Relaxed structures: MgAl2S4 on PtTe2

In the stack, the two sheets are strained by up to about 3% to share a cell.

The stack (Al18Mg9Pt7S36Te14), relaxed in r2SCAN+rVV10:
84
Lattice="10.7598 0 0 5.3799 9.3182 0 0 0 29.5725" pbc="T T F"
Te 4.609 0.885 7.044
Te 11.527 2.22 7.034
Te 7.686 3.547 7.04
Te 3.841 4.885 7.043
Te 10.76 6.215 7.049
Te 6.922 7.545 7.04
Te 13.833 8.873 7.039
Pt 0.001 0.001 8.389
Pt 6.917 1.329 8.393
Pt 3.072 2.663 8.391
Pt 9.992 3.992 8.393
Pt 6.15 5.325 8.392
Pt 13.065 6.659 8.4
Pt 9.223 7.988 8.403
Te 5.375 3.105 9.738
Te 4.62 7.108 9.747
Te 2.298 0.448 9.753
Te 9.225 1.769 9.751
Te 12.295 4.439 9.752
Te 8.459 5.761 9.751
Te 11.527 8.433 9.759
S 0.308 0.169 13.51
S 3.903 0.171 13.518
S 7.487 0.173 13.518
S 2.108 3.268 13.523
S 5.696 3.279 13.545
S 9.279 3.283 13.52
S 3.891 6.376 13.533
S 7.476 6.388 13.529
S 11.071 6.38 13.513
Al 2.103 1.198 14.521
Al 5.694 1.202 14.527
Al 9.28 1.208 14.52
Al 3.894 4.308 14.534
Al 7.49 4.318 14.53
Al 11.075 4.311 14.523
Al 5.683 7.423 14.527
Al 9.279 7.418 14.516
Al 12.859 7.42 14.522
S 2.092 1.201 16.67
S 5.694 1.198 16.675
S 9.274 1.201 16.67
S 3.895 4.318 16.681
S 7.486 4.301 16.677
S 11.062 4.312 16.671
S 5.687 7.419 16.675
S 9.282 7.42 16.665
S 12.865 7.421 16.671
Mg 0.298 0.168 18.1
Mg 3.893 0.177 18.08
Mg 7.486 0.168 18.1
Mg 2.101 3.28 18.079
Mg 5.684 3.268 18.08
Mg 9.271 3.258 18.1
Mg 3.895 6.395 18.102
Mg 7.492 6.378 18.067
Mg 11.079 6.389 18.081
S 3.892 2.242 19.486
S 7.475 2.239 19.49
S 11.074 2.24 19.489
S 5.696 5.346 19.482
S 9.282 5.345 19.482
S 12.861 5.349 19.489
S 7.483 8.449 19.481
S 11.066 8.452 19.489
S 14.651 8.459 19.501
Al 3.897 2.241 21.631
Al 7.483 2.239 21.636
Al 11.073 2.242 21.635
Al 5.692 5.347 21.627
Al 9.276 5.348 21.627
Al 12.862 5.348 21.635
Al 7.486 8.452 21.627
Al 11.069 8.452 21.635
Al 14.659 8.454 21.648
S 0.317 0.171 22.632
S 3.895 0.17 22.63
S 7.481 0.169 22.634
S 2.106 3.276 22.632
S 5.69 3.277 22.628
S 9.277 3.277 22.627
S 3.898 6.379 22.63
S 7.484 6.382 22.627
S 11.068 6.382 22.631
